Relaxed structures from a DFT study of N on Se's site at the coherent twin boundary on (111) in ZnSe (F-43m)

They can include metastable forms and reference structures, such as a clean host or a free molecule. Learned potentials proposed many of the starting structures, and made any amorphous part.

A guest at one site (NSe119Zn120, charge -1), relaxed in r2SCAN:
240
Lattice="12.0207 -6.9402 0 0 13.8803 0 0 0 32.7394" pbc="T T T"
Zn 6.002 -3.464 -0.002
Zn 10.012 -3.499 0.02
Zn 3.985 0.02 0.02
Zn 8.015 0.001 0.01
Zn 2.01 3.441 0.02
Zn 6.02 3.476 -0.003
Zn 10.047 3.481 0.02
Zn 0.001 6.93 -0.003
Zn 4.008 6.941 0.01
Zn 8.038 6.96 0.02
Zn 1.976 10.421 0.02
Zn 0.001 0 0.484
Se 6.004 -3.465 2.446
N 0.001 0 2.444
Se 6.019 3.475 2.446
Se 0.002 6.932 2.446
Se 10.081 -3.547 2.458
Se 3.909 -0.015 2.458
Se 8.015 0.001 2.458
Se 1.942 3.393 2.458
Se 10.055 3.564 2.458
Se 4.008 6.941 2.458
Se 8.114 6.926 2.458
Se 1.969 10.504 2.458
Zn 1.606 -0.926 3.09
Zn 0.001 1.853 3.09
Zn 10.418 6.015 3.091
Zn 8.028 -4.633 3.221
Zn 10.028 -1.216 3.235
Zn 5.955 -1.133 3.235
Zn 3.996 2.307 3.22
Zn 8.063 2.353 3.235
Zn 1.996 5.724 3.235
Zn 6.069 5.807 3.235
Zn 0.001 9.269 3.221
Zn 3.961 9.293 3.235
Se 1.967 -1.133 5.611
Se 0.002 2.27 5.611
Se 10.057 5.807 5.611
Se 8.022 -4.629 5.695
Se 10.018 -1.168 5.697
Se 6.002 -1.149 5.697
Se 4.002 2.311 5.695
Se 8.026 2.32 5.697
Se 2.006 5.773 5.697
Se 6.022 5.791 5.697
Se 0.002 9.262 5.695
Se 3.998 9.26 5.697
Zn 10.044 -5.797 6.499
Zn 3.96 -2.284 6.457
Zn 8.006 -2.32 6.502
Zn 1.98 1.143 6.499
Zn 6.01 1.17 6.502
Zn 10.031 1.154 6.502
Zn 0.002 4.572 6.457
Zn 4.018 4.62 6.502
Zn 8.064 4.656 6.458
Zn 1.994 8.094 6.502
Zn 6.014 8.11 6.502
Zn 0.002 11.598 6.499
Se 3.995 -2.305 8.947
Se 0.001 4.613 8.947
Se 8.028 4.635 8.948
Se 10.018 -5.782 8.974
Se 8.009 -2.312 8.976
Se 2.005 1.158 8.974
Se 6.015 1.162 8.976
Se 10.021 1.152 8.976
Se 4.014 4.628 8.976
Se 2.002 8.093 8.976
Se 6.008 8.103 8.976
Se 0.001 11.568 8.975
Zn 8.015 -4.626 9.786
Zn 2.001 -1.154 9.787
Zn 5.999 -1.156 9.777
Zn 10.024 -1.166 9.777
Zn 0.001 2.311 9.788
Zn 4.007 2.314 9.786
Zn 8.021 2.325 9.777
Zn 1.999 5.774 9.777
Zn 6.023 5.784 9.777
Zn 10.021 5.786 9.787
Zn 0.001 9.255 9.786
Zn 4.002 9.265 9.777
Se 6.008 -1.157 12.245
Se 10.02 -1.159 12.245
Se 8.016 2.317 12.245
Se 2.002 5.781 12.245
Se 6.014 5.784 12.245
Se 4.006 9.257 12.245
Se 8.014 -4.626 12.253
Se 2.004 -1.156 12.253
Se 0.001 2.314 12.253
Se 4.008 2.314 12.253
Se 10.018 5.784 12.253
Se 0 9.254 12.253
Zn 6.009 -3.469 13.066
Zn 10.018 -3.47 13.068
Zn 0 0 13.069
Zn 4.007 0.001 13.068
Zn 8.014 0 13.057
Zn 2.004 3.47 13.068
Zn 6.012 3.471 13.066
Zn 10.018 3.471 13.068
Zn 0 6.939 13.066
Zn 4.007 6.941 13.057
Zn 8.014 6.941 13.068
Zn 2.004 10.411 13.068
Se 6.01 -3.47 15.529
Se 10.017 -3.47 15.531
Se 0 0 15.532
Se 4.007 0 15.531
Se 8.014 0 15.523
Se 2.004 3.47 15.531
Se 6.011 3.47 15.529
Se 10.017 3.47 15.531
Se 0 6.939 15.529
Se 4.007 6.94 15.523
Se 8.013 6.94 15.531
Se 2.003 10.41 15.531
Zn 8.013 -2.312 16.35
Zn 6.012 1.157 16.35
Zn 10.016 1.155 16.35
Zn 4.007 4.628 16.35
Zn 2.004 8.095 16.35
Zn 6.008 8.097 16.35
Zn 10.017 -5.783 16.352
Zn 4.007 -2.313 16.351
Zn 2.003 1.157 16.352
Zn 0 4.627 16.352
Zn 8.014 4.627 16.352
Zn 0 11.567 16.352
Se 10.016 -5.784 18.811
Se 4.006 -2.314 18.81
Se 8.013 -2.313 18.809
Se 2.003 1.156 18.811
Se 6.011 1.156 18.809
Se 10.016 1.156 18.809
Se -0.001 4.626 18.81
Se 4.006 4.627 18.809
Se 8.013 4.626 18.81
Se 2.003 8.096 18.809
Se 6.009 8.096 18.809
Se -0.001 11.567 18.811
Zn 8.013 -4.627 19.634
Zn 2.003 -1.157 19.636
Zn 6.009 -1.157 19.636
Zn 10.017 -1.157 19.636
Zn -0.001 2.313 19.636
Zn 4.007 2.313 19.634
Zn 8.013 2.313 19.636
Zn 2.002 5.783 19.636
Zn 6.01 5.783 19.636
Zn 10.017 5.783 19.636
Zn -0.001 9.252 19.634
Zn 4.006 9.253 19.636
Se 8.014 -4.628 22.089
Se 2.002 -1.157 22.09
Se 6.009 -1.158 22.091
Se 10.018 -1.157 22.091
Se -0.001 2.313 22.09
Se 4.005 2.312 22.089
Se 8.012 2.314 22.091
Se 2.001 5.783 22.091
Se 6.01 5.782 22.091
Se 10.017 5.783 22.09
Se -0.001 9.254 22.089
Se 4.007 9.254 22.091
Zn 6.012 -3.472 22.927
Zn 10.017 -3.472 22.926
Zn -0.001 -0.001 22.925
Zn 4.005 0 22.926
Zn 8.013 -0.001 22.921
Zn 2.002 3.469 22.926
Zn 6.007 3.468 22.927
Zn 10.017 3.47 22.926
Zn -0.001 6.943 22.927
Zn 4.006 6.94 22.921
Zn 8.014 6.94 22.926
Zn 2.002 10.41 22.926
Se 6.019 -3.475 25.384
Se 10.019 -3.471 25.382
Se 0 0 25.381
Se 4.005 -0.002 25.382
Se 8.013 0 25.376
Se 2.001 3.469 25.382
Se 6.001 3.465 25.384
Se 10.016 3.472 25.382
Se 0 6.95 25.384
Se 4.007 6.94 25.376
Se 8.015 6.938 25.382
Se 2.004 10.412 25.382
Zn 8.023 -4.632 26.23
Zn 2.001 -1.156 26.222
Zn 6.011 -1.159 26.21
Zn 10.019 -1.155 26.21
Zn 0 2.31 26.222
Zn 3.998 2.308 26.23
Zn 8.011 2.313 26.21
Zn 2.002 5.785 26.21
Zn 6.009 5.781 26.21
Zn 10.019 5.784 26.222
Zn 0 9.264 26.23
Zn 4.009 9.254 26.21
Se 8.037 -4.64 28.679
Se 2.001 -1.155 28.667
Se 6.013 -1.161 28.654
Se 10.019 -1.153 28.654
Se 0 2.31 28.667
Se 3.984 2.3 28.679
Se 8.009 2.313 28.654
Se 2.002 5.788 28.654
Se 6.008 5.78 28.654
Se 10.02 5.785 28.667
Se 0 9.28 28.679
Se 4.012 9.253 28.654
Zn 10.044 -5.799 29.55
Zn 4.006 -2.313 29.49
Zn 8.019 -2.317 29.485
Zn 6.005 1.155 29.485
Zn 10.019 1.163 29.485
Zn 0 4.626 29.49
Zn 4.003 4.623 29.485
Zn 8.015 4.627 29.49
Zn 2.003 8.103 29.485
Zn 6.016 8.095 29.485
Zn 0 11.597 29.55
Zn 1.977 1.141 29.55
Se 3.998 -2.308 31.929
Se 8.02 -2.316 31.929
Se 6.006 1.154 31.929
Se 10.018 1.163 31.929
Se 0.001 4.616 31.929
Se 4.002 4.624 31.929
Se 8.024 4.632 31.929
Se 2.004 8.103 31.929
Se 6.017 8.094 31.929
Se 10.084 -5.821 31.994
Se 1.938 1.119 31.994
Se 0.001 11.643 31.994

A guest at one site (NSe119Zn120, charge -1), relaxed in r2SCAN:
240
Lattice="12.0207 -6.9402 0 0 13.8803 0 0 0 32.7394" pbc="T T T"
Zn 8.015 0 -0.003
Zn 4.008 6.94 -0.003
Se 6.012 -3.471 2.449
Se 10.018 -3.47 2.448
Se 0 0 2.448
Se 4.007 -0.001 2.448
Se 2.003 3.47 2.448
Se 6.01 3.469 2.449
Se 10.017 3.47 2.448
Se 0 6.941 2.449
Se 8.014 6.94 2.448
Se 2.004 10.411 2.448
Se 8.014 0 2.453
Se 4.007 6.94 2.453
Zn 8.016 -4.628 3.278
Zn 2.004 -1.157 3.278
Zn 6.009 -1.158 3.28
Zn 10.019 -1.158 3.28
Zn 0 2.313 3.278
Zn 4.006 2.312 3.278
Zn 8.014 2.315 3.28
Zn 2.002 5.782 3.28
Zn 6.012 5.782 3.28
Zn 10.018 5.783 3.278
Zn 0 9.255 3.278
Zn 4.007 9.255 3.28
Se 8.017 -4.629 5.728
Se 2.002 -1.156 5.728
Se 6.006 -1.159 5.731
Se 10.021 -1.16 5.731
Se 0 2.311 5.728
Se 4.004 2.312 5.728
Se 8.015 2.318 5.731
Se 1.999 5.78 5.731
Se 6.015 5.781 5.731
Se 10.019 5.784 5.728
Se 0 9.257 5.727
Se 4.006 9.258 5.73
Zn 10.02 -5.785 6.572
Zn 3.999 -2.309 6.581
Zn 8.013 -2.314 6.561
Zn 2 1.155 6.572
Zn 6.011 1.157 6.561
Zn 10.018 1.156 6.561
Zn 0 4.618 6.581
Zn 4.008 4.627 6.561
Zn 8.022 4.631 6.581
Zn 2.003 8.096 6.561
Zn 6.01 8.098 6.561
Zn 0 11.57 6.572
Se 10.019 -5.785 9.024
Se 3.984 -2.3 9.036
Se 8.009 -2.313 9.012
Se 2 1.155 9.024
Se 6.012 1.161 9.012
Se 10.019 1.153 9.012
Se -0.001 4.601 9.036
Se 4.011 4.627 9.012
Se 8.036 4.64 9.036
Se 2.001 8.093 9.012
Se 6.008 8.101 9.012
Se -0.001 11.57 9.024
Zn 6.004 -1.155 9.844
Zn 10.018 -1.162 9.845
Zn 8.018 2.317 9.844
Zn 2.001 5.778 9.844
Zn 6.015 5.785 9.844
Zn 4.002 9.258 9.844
Zn 8.014 -4.627 9.85
Zn 1.976 -1.142 9.908
Zn -0.001 2.283 9.908
Zn 4.005 2.313 9.85
Zn 10.043 5.799 9.908
Zn -0.001 9.255 9.85
Se 8.023 -4.632 12.288
Se 6.004 -1.154 12.287
Se 10.017 -1.162 12.288
Se 3.997 2.308 12.288
Se 8.018 2.317 12.287
Se 2.003 5.778 12.287
Se 6.015 5.786 12.287
Se -0.001 9.265 12.288
Se 4.001 9.257 12.287
Se 1.937 -1.119 12.352
Se -0.001 2.238 12.352
Se 10.082 5.822 12.352
Zn 6.019 -3.475 13.096
Zn 10.045 -3.48 13.117
Zn 3.983 -0.02 13.117
Zn 8.013 0 13.108
Zn 1.974 3.461 13.118
Zn 6 3.465 13.096
Zn 10.011 3.5 13.118
Zn 4.006 6.94 13.108
Zn 8.036 6.92 13.118
Zn -0.001 6.951 13.096
Zn 2.009 10.44 13.118
Zn -0.001 0 13.58
Se 6.018 -3.474 15.545
N -0.001 0.001 15.539
Se 6.002 3.466 15.545
Se 0 6.949 15.545
Se 10.053 -3.562 15.556
Se 3.908 0.015 15.556
Se 8.013 0 15.556
Se 1.967 3.378 15.556
Se 10.079 3.548 15.556
Se 4.006 6.94 15.556
Se 8.112 6.955 15.556
Se 1.941 10.488 15.556
Zn 10.416 -6.013 16.187
Zn 1.604 0.926 16.186
Zn -0.001 12.029 16.187
Zn 8.061 -2.351 16.334
Zn 3.995 -2.306 16.32
Zn 5.953 1.135 16.334
Zn 10.026 1.217 16.333
Zn 0 4.613 16.32
Zn 3.959 4.589 16.334
Zn 8.025 4.634 16.32
Zn 6.067 8.075 16.334
Zn 1.994 8.158 16.333
Se 10.056 -5.805 18.707
Se 1.965 1.135 18.707
Se 0 11.612 18.707
Se 4.001 -2.31 18.795
Se 8.025 -2.319 18.796
Se 6 1.15 18.796
Se 10.017 1.169 18.796
Se 0 4.62 18.795
Se 3.996 4.622 18.796
Se 8.02 4.63 18.795
Se 2.004 8.109 18.796
Se 6.021 8.091 18.796
Zn 8.063 -4.655 19.551
Zn 6.009 -1.168 19.596
Zn 10.028 -1.152 19.596
Zn 1.978 -1.142 19.59
Zn 0 2.284 19.59
Zn 3.958 2.285 19.551
Zn 8.005 2.321 19.596
Zn 1.993 5.788 19.596
Zn 6.012 5.772 19.596
Zn 10.043 5.799 19.59
Zn 0 9.311 19.551
Zn 4.016 9.26 19.596
Se 8.028 -4.634 22.035
Se 3.994 2.306 22.035
Se 0.001 9.269 22.035
Se 2.002 -1.155 22.059
Se 6.013 -1.16 22.064
Se 10.019 -1.153 22.064
Se 0.001 2.312 22.059
Se 8.011 2.313 22.064
Se 2.002 5.787 22.064
Se 6.009 5.781 22.064
Se 10.019 5.785 22.059
Se 4.011 9.253 22.064
Zn 6.025 -3.478 22.867
Zn 10.019 -3.472 22.874
Zn 0.001 0 22.879
Zn 4.005 0 22.874
Zn 8.014 0 22.879
Zn 2.002 3.468 22.874
Zn 5.996 3.462 22.867
Zn 10.019 3.473 22.874
Zn 4.007 6.94 22.879
Zn 8.017 6.94 22.874
Zn 0 6.957 22.867
Zn 2.003 10.413 22.873
Se 6.016 -3.473 25.343
Se 10.018 -3.47 25.347
Se 4.008 0 25.347
Se 2.004 3.471 25.347
Se 6.007 3.467 25.343
Se 10.018 3.47 25.347
Se 0.001 6.945 25.343
Se 8.014 6.94 25.347
Se 2.005 10.41 25.347
Se 0.001 0 25.352
Se 8.015 0 25.351
Se 4.008 6.94 25.351
Zn 8.016 -4.628 26.168
Zn 2.005 -1.157 26.166
Zn 6.011 -1.159 26.164
Zn 10.021 -1.155 26.164
Zn 0.001 2.314 26.166
Zn 4.006 2.312 26.168
Zn 8.012 2.315 26.164
Zn 2.002 5.785 26.164
Zn 6.011 5.781 26.164
Zn 10.017 5.783 26.166
Zn 0.001 9.255 26.168
Zn 4.01 9.255 26.164
Se 8.015 -4.627 28.63
Se 2.005 -1.157 28.629
Se 6.011 -1.158 28.627
Se 10.019 -1.156 28.627
Se 0.001 2.314 28.629
Se 4.008 2.313 28.63
Se 8.014 2.314 28.627
Se 2.004 5.784 28.627
Se 6.011 5.783 28.627
Se 10.018 5.783 28.629
Se 0.001 9.254 28.629
Se 4.009 9.254 28.627
Zn 10.019 -5.784 29.449
Zn 4.008 -2.314 29.449
Zn 8.015 -2.313 29.449
Zn 2.004 1.156 29.449
Zn 6.012 1.156 29.449
Zn 10.017 1.157 29.449
Zn 0.001 4.627 29.449
Zn 4.007 4.627 29.449
Zn 8.014 4.626 29.449
Zn 2.005 8.097 29.449
Zn 6.011 8.096 29.449
Zn 0.001 11.567 29.449
Se 10.018 -5.784 31.908
Se 4.008 -2.314 31.908
Se 8.015 -2.313 31.908
Se 2.004 1.157 31.908
Se 6.012 1.156 31.908
Se 10.017 1.156 31.908
Se 0.001 4.627 31.908
Se 4.007 4.627 31.908
Se 8.014 4.626 31.908
Se 2.005 8.097 31.908
Se 6.011 8.096 31.908
Se 0.001 11.567 31.908
Zn 6.012 -3.47 32.733
Zn 10.018 -3.47 32.733
Zn 0.001 0 32.733
Zn 4.008 0 32.733
Zn 2.004 3.47 32.733
Zn 6.01 3.47 32.733
Zn 10.018 3.47 32.733
Zn 0.001 6.941 32.733
Zn 8.014 6.94 32.733
Zn 2.004 10.41 32.733
